Relaxed surfaces of BiFeO3 (R3c)

Miller indices refer to the conventional cell with roughly a = 5.6 Å, c = 13.9 Å. A slab's termination, or an adsorbate's site, needn't be the most stable one. Unless it was free, the lattice is the bulk crystal's, which may come from another functional.

A (02-21) slab (8 Bi, 8 Fe and 24 O atoms), relaxed in r2SCAN+U with the first 13 atoms held:
40
Lattice="5.5867 0 0 -2.7933 9.4106 0 0 0 23.5424" pbc="T T F"
O 3.342 4.412 5.687
Bi -0.055 5.003 5.716
O 1.712 0.032 5.925
O 1.424 6.762 6.173
Fe 0.025 8.084 6.34
O -0.459 1.989 6.749
Bi 3.015 2.554 6.764
O -1.147 6.559 6.797
Fe 2.701 5.668 7.217
O 1.084 4.301 7.406
Bi 0.238 0.124 7.651
O 0.426 8.701 8.063
O 3.926 3.998 8.16
Fe -0.002 3.03 8.528
O 1.558 1.593 8.654
O 2.452 6.178 9.112
Bi 0.019 6.788 9.31
O 4.48 1.495 9.38
Fe 2.878 0.453 9.634
O -1.474 8.399 9.867
O 0.401 3.678 10.304
Bi 2.841 4.32 10.422
O 1.109 8.238 10.628
Fe 2.85 7.331 10.844
O -1.219 5.866 11.076
O 2.532 0.998 11.519
Bi -0.004 1.861 11.511
O 1.754 5.771 11.729
Fe 0.099 4.834 12.297
O 4.135 3.33 12.366
O -2.358 7.96 12.708
Bi 0.13 8.6 12.746
O 1.269 3.25 12.807
Fe 2.762 2.141 13.13
O 4.347 0.787 13.526
O -0.413 5.914 13.769
Bi 3.095 6.129 14.012
O 1.794 0.712 14.061
Fe -2.602 9.231 14.277
O 2.898 7.746 15.33

A (02-21) slab with CO added as an adsorbate (8 Bi, 1 C, 8 Fe and 25 O atoms), relaxed in r2SCAN+U with the first 13 atoms held:
42
Lattice="5.5867 0 0 -2.7933 9.4106 0 0 0 23.5424" pbc="T T F"
O 3.342 4.412 5.687
Bi -0.055 5.003 5.716
O 1.712 0.032 5.925
O 1.424 6.762 6.173
Fe 0.025 8.084 6.34
O -0.459 1.989 6.749
Bi 3.015 2.554 6.764
O -1.147 6.559 6.797
Fe 2.701 5.668 7.217
O 1.084 4.301 7.406
Bi 0.238 0.124 7.651
O 0.426 8.701 8.063
O 3.926 3.998 8.16
Fe -0.001 3.029 8.532
O 1.557 1.593 8.655
O 2.453 6.183 9.106
Bi 0.029 6.795 9.308
O 4.478 1.501 9.384
Fe 2.876 0.459 9.645
O -1.467 8.405 9.877
O 0.403 3.668 10.311
Bi 2.848 4.312 10.41
O 1.12 8.246 10.622
Fe 2.853 7.328 10.836
O -1.224 5.865 11.073
O 2.544 1.01 11.541
Bi -0.016 1.852 11.516
O 1.747 5.763 11.719
O 4.121 3.326 12.336
Fe 0.091 4.829 12.282
O 3.227 7.943 12.706
Bi 0.135 8.62 12.735
O 1.235 3.246 12.823
Fe 2.749 2.188 13.194
O 4.349 0.765 13.557
O -0.428 5.869 13.779
Bi 3.083 6.108 13.989
O 1.778 0.693 14.074
Fe -2.601 9.188 14.276
O 2.906 7.71 15.337
C 3.257 2.682 15.418
O 3.512 2.579 16.508

A (02-21) slab with CO added as an adsorbate (8 Bi, 1 C, 8 Fe and 25 O atoms), relaxed in r2SCAN+U with the first 12 atoms held:
42
Lattice="5.5867 0 0 -2.7933 9.4106 0 0 0 23.5424" pbc="T T F"
O 2.842 7.663 5.687
Fe -2.66 9.162 6.713
O 1.744 0.629 6.978
Bi 3.055 6.056 7.026
O -0.457 5.902 7.283
O 4.289 0.714 7.499
Fe 2.719 2.136 7.869
O 1.178 3.173 8.169
O 3.164 7.923 8.298
Bi 0.058 8.561 8.305
O 4.082 3.269 8.659
Fe 0.02 4.783 8.779
O 1.656 5.725 9.343
O 2.485 0.981 9.511
Bi -0.059 1.779 9.474
O -1.295 5.81 9.951
Fe 2.832 7.275 10.172
O 1.11 8.203 10.409
Bi 2.73 4.242 10.642
O 0.345 3.614 10.75
O -1.472 8.343 11.139
Fe 2.868 0.406 11.384
O 4.454 1.456 11.562
Bi 0.029 6.722 11.678
O 2.412 6.098 11.946
O 1.564 1.524 12.45
Fe -0.165 2.935 12.509
O 3.67 3.844 12.854
O 0.489 8.623 12.945
Bi 0.258 0.007 13.384
O 0.942 4.162 13.685
Fe 2.707 5.567 13.846
O 4.965 1.834 14.216
O -1.124 6.468 14.206
Bi 2.849 2.462 14.345
Fe 0.072 8.005 14.65
O 1.433 6.64 14.871
O -1.183 9.276 15.095
O 3.327 4.363 15.353
Bi -0.09 4.952 15.366
C 1.528 9.107 16.332
O 1.844 9.346 17.387

A (02-21) slab with CO added as an adsorbate (8 Bi, 1 C, 8 Fe and 25 O atoms), relaxed in r2SCAN+U with the first 13 atoms held:
42
Lattice="5.5867 0 0 -2.7933 9.4106 0 0 0 23.5424" pbc="T T F"
O 3.342 4.412 5.687
Bi -0.055 5.003 5.716
O 1.712 0.032 5.925
O 1.424 6.762 6.173
Fe 0.025 8.084 6.34
O -0.459 1.989 6.749
Bi 3.015 2.554 6.764
O -1.147 6.559 6.797
Fe 2.701 5.668 7.217
O 1.084 4.301 7.406
Bi 0.238 0.124 7.651
O 0.426 8.701 8.063
O 3.926 3.998 8.16
Fe 0.004 3.018 8.552
O 1.552 1.609 8.663
O 2.405 6.139 9.148
Bi 0.009 6.767 9.23
O 4.465 1.492 9.384
Fe 2.859 0.429 9.641
O -1.512 8.379 9.709
O 0.413 3.745 10.308
Bi 2.855 4.291 10.401
O 1.069 8.137 10.617
Fe 2.88 7.354 10.843
O -1.224 5.874 11.015
O 2.544 0.948 11.508
Bi -0.036 1.708 11.565
O 1.805 5.707 12.028
Fe 0.04 4.689 12.077
O 4.112 3.279 12.285
O -2.157 8.333 12.38
Bi 0.06 8.478 12.746
O 1.233 3.144 12.828
Fe 2.755 2.032 13.128
O 4.395 0.848 13.451
O -0.592 5.835 13.604
O 1.811 0.588 14.123
Fe -2.635 9.097 14.096
Bi 2.374 5.532 14.263
C 0.047 5.574 14.742
O 2.177 7.557 14.718
O -0.537 5.501 15.802

A (02-21) slab with CO added as an adsorbate (8 Bi, 1 C, 8 Fe and 25 O atoms), relaxed in r2SCAN+U with the first 13 atoms held:
42
Lattice="5.5867 0 0 -2.7933 9.4106 0 0 0 23.5424" pbc="T T F"
O 3.342 4.412 5.687
Bi -0.055 5.003 5.716
O 1.712 0.032 5.925
O 1.424 6.762 6.173
Fe 0.025 8.084 6.34
O -0.459 1.989 6.749
Bi 3.015 2.554 6.764
O -1.147 6.559 6.797
Fe 2.701 5.668 7.217
O 1.084 4.301 7.406
Bi 0.238 0.124 7.651
O 0.426 8.701 8.063
O 3.926 3.998 8.16
Fe -0.001 3.03 8.532
O 1.555 1.593 8.657
O 2.453 6.184 9.106
Bi 0.029 6.794 9.307
O 4.475 1.501 9.384
Fe 2.873 0.457 9.645
O -1.468 8.403 9.874
O 0.401 3.667 10.311
Bi 2.848 4.31 10.411
O 1.119 8.241 10.623
Fe 2.854 7.327 10.834
O -1.223 5.863 11.071
O 2.541 1.003 11.541
Bi -0.021 1.848 11.512
O 1.75 5.76 11.722
O 4.118 3.322 12.332
Fe 0.091 4.825 12.279
O 3.228 7.942 12.705
Bi 0.134 8.617 12.737
O 1.233 3.244 12.822
Fe 2.743 2.183 13.192
O 4.353 0.761 13.552
O -0.43 5.863 13.777
Bi 3.081 6.108 13.984
O 1.782 0.69 14.079
Fe -2.599 9.187 14.278
O 2.899 7.706 15.336
C 3.361 2.7 15.389
O 3.728 2.608 16.447

A (02-21) slab with CO added as an adsorbate (8 Bi, 1 C, 8 Fe and 25 O atoms), relaxed in r2SCAN+U with the first 13 atoms held:
42
Lattice="5.5867 0 0 -2.7933 9.4106 0 0 0 23.5424" pbc="T T F"
O 3.342 4.412 5.687
Bi -0.055 5.003 5.716
O 1.712 0.032 5.925
O 1.424 6.762 6.173
Fe 0.025 8.084 6.34
O -0.459 1.989 6.749
Bi 3.015 2.554 6.764
O -1.147 6.559 6.797
Fe 2.701 5.668 7.217
O 1.084 4.301 7.406
Bi 0.238 0.124 7.651
O 0.426 8.701 8.063
O 3.926 3.998 8.16
Fe -0.001 3.032 8.532
O 1.556 1.595 8.654
O 2.459 6.182 9.11
Bi 0.023 6.793 9.32
O 4.479 1.501 9.385
Fe 2.878 0.457 9.633
O -1.472 8.404 9.874
O 0.403 3.682 10.307
Bi 2.845 4.33 10.411
O 1.111 8.247 10.629
Fe 2.852 7.344 10.858
O -1.221 5.877 11.089
O 2.52 1.003 11.516
Bi -0.004 1.855 11.514
O 1.747 5.779 11.712
Fe 0.107 4.833 12.288
O 4.14 3.331 12.366
O -2.36 7.977 12.727
Bi 0.12 8.601 12.742
O 1.269 3.25 12.81
Fe 2.766 2.145 13.118
O 4.347 0.782 13.512
O -0.386 5.914 13.772
Bi 3.122 6.148 13.988
O 1.807 0.723 14.069
Fe -2.607 9.291 14.373
O 2.962 7.728 15.358
C -0.139 0.695 16.569
O -0.204 0.714 17.691

A (02-21) slab with H2O added as an adsorbate (8 Bi, 8 Fe, 2 H and 25 O atoms), relaxed in r2SCAN+U with the first 12 atoms held:
43
Lattice="5.5867 0 0 -2.7933 9.4106 0 0 0 23.5424" pbc="T T F"
O 2.842 7.663 5.687
Fe -2.66 9.162 6.713
O 1.744 0.629 6.978
Bi 3.055 6.056 7.026
O -0.457 5.902 7.283
O 4.289 0.714 7.499
Fe 2.719 2.136 7.869
O 1.178 3.173 8.169
O 3.164 7.923 8.298
Bi 0.058 8.561 8.305
O 4.082 3.269 8.659
Fe 0.02 4.783 8.779
O 1.662 5.723 9.329
O 2.487 0.982 9.508
Bi -0.055 1.782 9.472
O -1.293 5.806 9.96
Fe 2.833 7.265 10.164
O 1.112 8.198 10.42
Bi 2.732 4.243 10.641
O 0.334 3.61 10.753
O -1.473 8.348 11.125
Fe 2.862 0.405 11.378
O 4.458 1.438 11.559
Bi 0.038 6.728 11.719
O 2.405 6.098 11.945
O 1.552 1.526 12.427
Fe -0.181 2.918 12.515
O 3.656 3.828 12.846
O 0.461 8.633 12.958
Bi -2.556 9.369 13.273
O 0.933 4.118 13.691
Fe 2.732 5.576 13.856
O 4.917 1.778 14.222
O -1.108 6.464 14.209
Bi 2.793 2.484 14.332
Fe 0.094 8.062 14.711
O 1.425 6.608 14.839
O -1.32 9.19 15.075
O 3.318 4.355 15.347
Bi -0.073 4.964 15.365
H 4.566 0.624 15.604
O 1.548 9.137 15.942
H 2.427 8.715 15.996

A (02-21) slab with H2O added as an adsorbate (8 Bi, 8 Fe, 2 H and 25 O atoms), relaxed in r2SCAN+U with the first 12 atoms held:
43
Lattice="5.5867 0 0 -2.7933 9.4106 0 0 0 23.5424" pbc="T T F"
O 2.842 7.663 5.687
Fe -2.66 9.162 6.713
O 1.744 0.629 6.978
Bi 3.055 6.056 7.026
O -0.457 5.902 7.283
O 4.289 0.714 7.499
Fe 2.719 2.136 7.869
O 1.178 3.173 8.169
O 3.164 7.923 8.298
Bi 0.058 8.561 8.305
O 4.082 3.269 8.659
Fe 0.02 4.783 8.779
O 1.638 5.721 9.365
O 2.489 0.983 9.516
Bi -0.056 1.783 9.48
O -1.312 5.802 9.941
Fe 2.831 7.27 10.165
O 1.107 8.198 10.386
Bi 2.724 4.233 10.662
O 0.343 3.605 10.789
O -1.483 8.34 11.141
Fe 2.884 0.402 11.384
O 4.487 1.423 11.578
Bi 0.038 6.7 11.657
O 2.404 6.078 11.959
O 1.579 1.514 12.48
Fe -0.195 2.924 12.544
O 3.651 3.814 12.863
O 0.515 8.597 12.891
Bi -2.506 9.36 13.356
O 0.915 4.124 13.798
Fe 2.729 5.603 13.872
O -1.105 6.484 14.15
O 4.927 1.73 14.217
Bi 2.775 2.47 14.382
Fe 0.074 7.971 14.587
O 1.496 6.745 14.856
O -1.071 9.321 15.068
O 3.381 4.396 15.364
Bi -0.094 4.989 15.47
H 0.037 2.031 15.593
O 0.456 2.496 16.385
H 0.801 1.807 16.962

A (02-21) slab with H2O added as an adsorbate (8 Bi, 8 Fe, 2 H and 25 O atoms), relaxed in r2SCAN+U with the first 12 atoms held:
43
Lattice="5.5867 0 0 -2.7933 9.4106 0 0 0 23.5424" pbc="T T F"
O 2.842 7.663 5.687
Fe -2.66 9.162 6.713
O 1.744 0.629 6.978
Bi 3.055 6.056 7.026
O -0.457 5.902 7.283
O 4.289 0.714 7.499
Fe 2.719 2.136 7.869
O 1.178 3.173 8.169
O 3.164 7.923 8.298
Bi 0.058 8.561 8.305
O 4.082 3.269 8.659
Fe 0.02 4.783 8.779
O 1.681 5.724 9.301
O 2.482 0.992 9.506
Bi -0.047 1.789 9.46
O -1.286 5.815 9.973
Fe 2.8 7.269 10.163
O 1.081 8.198 10.438
Bi 2.765 4.266 10.643
O 0.315 3.624 10.702
O -1.512 8.365 11.125
Fe 2.778 0.422 11.38
O 4.46 1.372 11.642
Bi -0.007 6.755 11.753
O 2.403 6.12 11.929
O 1.512 1.551 12.367
Fe -0.061 2.998 12.495
O 3.727 3.859 12.822
O 0.389 8.684 12.999
Bi 0.023 0.055 13.185
O 1.005 4.225 13.628
Fe 2.727 5.565 13.841
O -0.492 1.945 14.184
O -1.114 6.455 14.224
Bi 2.995 2.447 14.336
O 1.434 6.628 14.819
Fe 0.097 8.057 14.769
O 3.342 4.303 15.342
Bi -0.034 4.966 15.333
O -1.601 8.991 15.254
O 0.986 9.356 15.817
H 1.408 0.288 15.872
H 1.904 9.147 16.034

A (02-21) slab with H2O added as an adsorbate (8 Bi, 8 Fe, 2 H and 25 O atoms), relaxed in r2SCAN+U with the first 13 atoms held:
43
Lattice="5.5867 0 0 -2.7933 9.4106 0 0 0 23.5424" pbc="T T F"
O 3.342 4.412 5.687
Bi -0.055 5.003 5.716
O 1.712 0.032 5.925
O 1.424 6.762 6.173
Fe 0.025 8.084 6.34
O -0.459 1.989 6.749
Bi 3.015 2.554 6.764
O -1.147 6.559 6.797
Fe 2.701 5.668 7.217
O 1.084 4.301 7.406
Bi 0.238 0.124 7.651
O 0.426 8.701 8.063
O 3.926 3.998 8.16
Fe 0 3.019 8.535
O 1.56 1.603 8.651
O 2.458 6.193 9.106
Bi 0.048 6.825 9.304
O 4.484 1.502 9.361
Fe 2.883 0.476 9.65
O -1.465 8.403 9.872
O 0.399 3.682 10.305
Bi 2.853 4.283 10.386
O 1.141 8.257 10.611
Fe 2.858 7.335 10.836
O -1.244 5.859 11.111
O 2.518 1.007 11.521
Bi 0 1.783 11.559
O 1.707 5.763 11.727
Fe 0.076 4.721 12.099
O 4.105 3.303 12.234
O -2.334 7.931 12.717
Bi 0.103 8.729 12.731
O 1.195 3.216 12.787
Fe 2.79 2.331 13.428
O 4.363 0.807 13.529
O -0.47 5.587 13.898
Bi 2.856 6.057 13.943
O 1.759 0.712 14.09
Fe -2.625 9.177 14.281
H -0.479 4.833 14.513
O 3.233 3.513 14.895
O 2.658 7.675 15.288
H 2.868 3.255 15.747
